Relaxed point defects in Ta4Ga2C3 (P63/mmc)

Each is one defect in a periodic cell, named by the atoms that it adds and removes. Nearby atoms may have rearranged, and its site needn't be the most stable one. Unless it was free, the lattice is the bulk crystal's, which may come from another functional.

One interstitial He atom (C42Ga28HeTa56), relaxed in r2SCAN with the lattice free:
127
Lattice="6.2519 5.4143 0 1.563 -8.1214 0 0 0 -28.885" pbc="T T T"
Ta 1.565 -6.321 -27.553
Ta 3.128 -3.615 -27.561
Ta 6.256 -3.608 -27.561
Ta 1.566 -0.901 -27.553
Ta 4.686 -0.903 -27.561
Ta 3.123 1.804 -27.553
Ta 6.253 1.803 -27.57
C 1.566 -4.527 -26.283
C 4.689 -4.514 -26.274
C 3.126 -1.805 -26.274
C 6.254 -1.806 -26.274
C 1.564 0.901 -26.261
C 4.677 0.906 -26.283
C 6.263 3.617 -26.283
Ta 1.564 -8.117 -25.071
Ta 3.131 -5.419 -25.071
Ta 1.562 -2.73 -25.105
Ta 4.69 -2.709 -25.088
Ta 3.122 -0.004 -25.071
Ta 6.235 0.01 -25.105
Ta 4.709 2.715 -25.105
Ga 1.362 -6.187 -22.906
Ga 3.164 -3.665 -22.893
Ga 6.28 -3.551 -22.893
Ga 1.551 -1.145 -22.906
Ga 4.624 -0.91 -22.893
Ga 6.253 1.803 -22.903
Ga 3.341 1.913 -22.906
He 1.564 0.901 -21.663
Ga 1.358 -6.188 -20.432
Ga 3.163 -3.663 -20.445
Ga 6.28 -3.554 -20.445
Ga 1.554 -1.147 -20.432
Ga 4.627 -0.909 -20.445
Ga 6.253 1.803 -20.435
Ga 3.342 1.916 -20.432
Ta 1.564 -8.117 -18.267
Ta 3.131 -5.419 -18.267
Ta 3.122 -0.004 -18.267
Ta 1.563 -2.73 -18.232
Ta 4.69 -2.709 -18.25
Ta 6.234 0.011 -18.232
Ta 4.709 2.715 -18.232
C 1.566 -4.527 -17.055
C 4.689 -4.515 -17.064
C 3.126 -1.805 -17.064
C 6.254 -1.806 -17.064
C 1.564 0.901 -17.077
C 4.677 0.906 -17.055
C 6.263 3.617 -17.055
Ta 1.565 -6.321 -15.786
Ta 3.128 -3.615 -15.776
Ta 6.256 -3.608 -15.776
Ta 1.566 -0.901 -15.786
Ta 4.685 -0.903 -15.776
Ta 3.123 1.804 -15.786
Ta 6.253 1.803 -15.768
C 3.125 -5.416 -14.443
C 1.565 -2.707 -14.441
C 4.69 -2.709 -14.443
C 0.001 -0.003 -14.443
C 3.128 0 -14.443
C 6.253 -0.003 -14.441
C 4.688 2.706 -14.441
Ta 1.564 -4.514 -13.104
Ta 4.691 -4.514 -13.105
Ta 3.126 -1.807 -13.105
Ta 6.253 -1.805 -13.105
Ta 1.564 0.901 -13.107
Ta 4.689 0.901 -13.104
Ta 6.253 3.608 -13.104
C 1.564 -6.318 -11.822
C 3.127 -3.611 -11.822
C 6.253 -3.611 -11.822
C 1.564 -0.904 -11.822
C 4.69 -0.904 -11.822
C 3.126 1.803 -11.822
C 6.253 1.803 -11.82
Ta 3.127 -5.416 -10.635
Ta 1.564 -2.709 -10.635
Ta 4.69 -2.709 -10.636
Ta 0.001 -0.001 -10.635
Ta 3.127 -0.001 -10.635
Ta 6.252 -0.002 -10.635
Ta 4.69 2.706 -10.635
Ga 1.564 -4.514 -8.449
Ga 4.69 -4.512 -8.449
Ga 3.128 -1.807 -8.449
Ga 6.252 -1.807 -8.449
Ga 1.564 0.901 -8.45
Ga 4.69 0.901 -8.449
Ga 6.253 3.608 -8.449
Ga 1.564 -4.514 -6.004
Ga 4.69 -4.512 -6.004
Ga 3.128 -1.807 -6.004
Ga 6.252 -1.806 -6.004
Ga 1.564 0.901 -6.003
Ga 4.69 0.901 -6.004
Ga 6.253 3.608 -6.004
Ta 3.127 -5.416 -3.818
Ta 1.564 -2.709 -3.818
Ta 4.69 -2.709 -3.817
Ta 0.001 -0.001 -3.818
Ta 3.127 -0.001 -3.818
Ta 6.252 -0.002 -3.818
Ta 4.69 2.706 -3.818
C 1.564 -6.318 -2.631
C 3.127 -3.611 -2.631
C 6.253 -3.611 -2.631
C 1.564 -0.904 -2.631
C 4.69 -0.904 -2.631
C 3.126 1.803 -2.631
C 6.253 1.803 -2.633
Ta 1.564 -4.514 -1.349
Ta 4.691 -4.514 -1.347
Ta 3.126 -1.807 -1.347
Ta 6.253 -1.805 -1.347
Ta 1.564 0.901 -1.346
Ta 4.689 0.901 -1.349
Ta 6.253 3.608 -1.349
C 3.125 -5.416 -0.01
C 1.565 -2.707 -0.012
C 4.69 -2.709 -0.01
C 0.001 -0.003 -0.01
C 3.128 0 -0.01
C 6.253 -0.003 -0.012
C 4.688 2.706 -0.012
